Relaxed point defects in Y3BiO6 (R-3)

Each is one defect in a periodic cell, named by the atoms that it adds and removes. Nearby atoms may have rearranged, and its site needn't be the most stable one. Unless it was free, the lattice is the bulk crystal's, which may come from another functional.

Cu in place of one Bi atom (Bi5CuO36Y18, charge -1, atomic moments summing to 1 μB), loosely relaxed in r2SCAN:
60
Lattice="4.8427 -8.3878 0 -4.8427 -8.3878 0 0 0 -11.4816" pbc="T T T"
O -1.197 -12.834 -10.696
O 2.065 -11.379 -10.689
O -0.855 -9.309 -10.686
Y 0.9 -7.813 -10.07
Y -2.363 -5.273 -10.056
Y 1.466 -3.702 -10.053
O 3.138 -8.157 -9.913
O -3.794 -7.036 -9.904
O 0.641 -1.591 -9.91
Bi 0.009 -11.17 -9.525
O 1.683 -5.827 -9.251
O -1.078 -6.981 -9.208
O -0.65 -3.998 -9.165
Y -0.912 -14.56 -9.06
Y 3.407 -10.255 -9.004
Y -2.526 -8.703 -9.006
O 0.897 -13.085 -8.445
O -2.097 -10.954 -8.425
O 1.257 -9.471 -8.403
Bi -0.002 -5.623 -7.589
O -0.893 -14.815 -6.923
O 3.764 -9.938 -6.813
O -3.025 -8.594 -6.803
Y 0.875 -13.49 -6.248
Y -2.472 -10.826 -6.203
Y 1.581 -9.238 -6.214
O 1.038 -4.258 -6.102
O 0.67 -7.187 -5.996
O -1.715 -5.385 -6.046
Cu 4.841 -8.385 -5.755
O -0.671 -9.59 -5.484
O -1.038 -12.518 -5.384
O 1.717 -11.39 -5.433
Y -1.582 -7.538 -5.264
Y 2.473 -5.95 -5.277
Y -0.872 -3.285 -5.231
O 3.024 -8.181 -4.682
O -3.762 -6.838 -4.67
O 0.899 -1.969 -4.556
Bi 0.002 -11.153 -3.891
O -1.256 -7.305 -3.077
O 2.1 -5.82 -3.057
O -0.894 -3.694 -3.035
Y 2.526 -8.072 -2.479
Y -3.406 -6.522 -2.479
Y 0.913 -2.217 -2.419
O 0.65 -12.778 -2.312
O 1.078 -9.797 -2.275
O -1.681 -10.948 -2.225
Bi -0.008 -5.606 -1.953
O -0.64 -15.186 -1.57
O 3.793 -9.739 -1.58
O -3.136 -8.618 -1.566
Y -1.466 -13.075 -1.425
Y 2.367 -11.505 -1.426
Y -0.898 -8.961 -1.409
O 0.859 -7.469 -0.793
O -2.064 -5.398 -0.793
O 1.197 -3.941 -0.782
Bi -0.001 -0.001 0

Cu in place of one Bi atom (Bi5CuO36Y18, charge +1, atomic moments summing to 1 μB), loosely relaxed in r2SCAN:
60
Lattice="4.8427 -8.3878 0 -4.8427 -8.3878 0 0 0 -11.4816" pbc="T T T"
Bi 0.001 -0.008 -11.399
O -1.189 -12.867 -10.725
O 2.065 -11.357 -10.729
O -0.877 -9.314 -10.733
Y 0.916 -7.847 -10.086
Y -2.407 -5.256 -10.082
Y 1.494 -3.671 -10.072
O 3.155 -8.163 -9.896
O -3.799 -7.048 -9.887
O 0.643 -1.576 -9.876
Bi 0.003 -11.181 -9.541
O -1.044 -6.929 -9.291
O 1.667 -5.827 -9.269
O -0.629 -4.038 -9.252
Y -0.932 -14.539 -9.04
Y 3.369 -10.317 -9.022
Y -2.441 -8.706 -9.018
O 0.901 -13.062 -8.428
O -2.067 -11.017 -8.412
O 1.181 -9.463 -8.406
Bi 0.005 -5.609 -7.692
O -0.97 -14.629 -6.884
O 3.487 -10.297 -6.861
O -2.541 -8.607 -6.843
Y 0.847 -13.504 -6.232
Y -2.452 -10.76 -6.226
Y 1.614 -9.279 -6.217
O 1.077 -4.215 -6.074
O 0.679 -7.22 -6.017
O -1.744 -5.37 -6.049
Y -1.481 -7.479 -5.251
Y 2.399 -5.935 -5.26
Y -0.892 -3.38 -5.263
O -1.015 -12.445 -5.176
O 1.618 -11.418 -5.154
O -0.594 -9.667 -5.168
Cu -4.778 -8.411 -4.905
O 3.003 -8.15 -4.634
O -3.756 -6.801 -4.627
O 0.758 -1.804 -4.628
Bi -0.001 -11.179 -3.844
O -1.213 -7.196 -3.013
O 1.993 -5.817 -3.011
O -0.802 -3.759 -3.009
O 0.601 -12.686 -2.47
O -1.624 -10.957 -2.49
O 1.001 -9.892 -2.478
Y 2.517 -8.04 -2.432
Y -3.397 -6.526 -2.423
Y 0.87 -2.192 -2.424
Bi -0.004 -5.591 -1.884
O -0.642 -15.148 -1.576
O 3.747 -9.753 -1.615
O -3.124 -8.647 -1.603
Y -1.495 -13.083 -1.429
Y 2.39 -11.521 -1.435
Y -0.912 -8.943 -1.438
O 0.902 -7.63 -0.842
O -2.216 -5.356 -0.837
O 1.303 -3.793 -0.828

Cu in place of one Bi atom (Bi5CuO36Y18, charge +3, atomic moments summing to 1 μB), loosely relaxed in r2SCAN:
60
Lattice="4.8427 -8.3878 0 -4.8427 -8.3878 0 0 0 -11.4816" pbc="T T T"
Bi -0.001 -0.003 -11.461
O -1.178 -12.795 -10.699
O 1.993 -11.387 -10.701
O -0.809 -9.365 -10.707
O 3.22 -8.17 -10.139
Y 0.889 -7.813 -10.093
O -3.842 -7.106 -10.122
Y -2.364 -5.248 -10.094
Y 1.478 -3.715 -10.084
O 0.611 -1.515 -10.127
Bi 0.004 -11.183 -9.503
O -1.074 -6.942 -9.305
O 1.688 -5.85 -9.275
O -0.623 -4.007 -9.257
Y -0.924 -14.521 -9.063
Y 3.353 -10.319 -9.046
Y -2.43 -8.72 -9.049
O 0.925 -13.197 -8.477
O -2.2 -10.972 -8.47
O 1.287 -9.375 -8.455
Bi 0.005 -5.608 -7.63
O -0.975 -14.645 -6.913
O 3.508 -10.288 -6.887
O -2.544 -8.598 -6.881
Y 0.853 -13.53 -6.241
Y -2.471 -10.758 -6.241
Y 1.629 -9.259 -6.228
O 1.063 -4.225 -6.054
O 0.675 -7.204 -5.994
O -1.73 -5.373 -6.018
Y -1.503 -7.512 -5.252
Y 2.437 -5.94 -5.257
Y -0.908 -3.347 -5.26
O -1.008 -12.445 -5.185
O 1.615 -11.409 -5.166
O -0.598 -9.672 -5.178
Cu -4.792 -8.423 -4.876
O 3.001 -8.173 -4.597
O -3.792 -6.802 -4.596
O 0.794 -1.789 -4.595
Bi 0.001 -11.178 -3.853
O -1.335 -7.304 -2.978
O 2.141 -5.862 -2.97
O -0.834 -3.599 -2.969
O -1.625 -10.936 -2.451
O 0.592 -12.697 -2.44
O 1.025 -9.892 -2.448
Y 2.478 -8.033 -2.423
Y -3.377 -6.494 -2.422
Y 0.888 -2.228 -2.415
Bi -0.005 -5.591 -1.953
O -0.599 -15.249 -1.359
Y -1.489 -13.072 -1.399
Y 2.38 -11.52 -1.401
O 3.817 -9.661 -1.375
Y -0.905 -8.952 -1.406
O -3.23 -8.632 -1.364
O 0.82 -7.552 -0.873
O -2.115 -5.324 -0.868
O 1.278 -3.9 -0.86
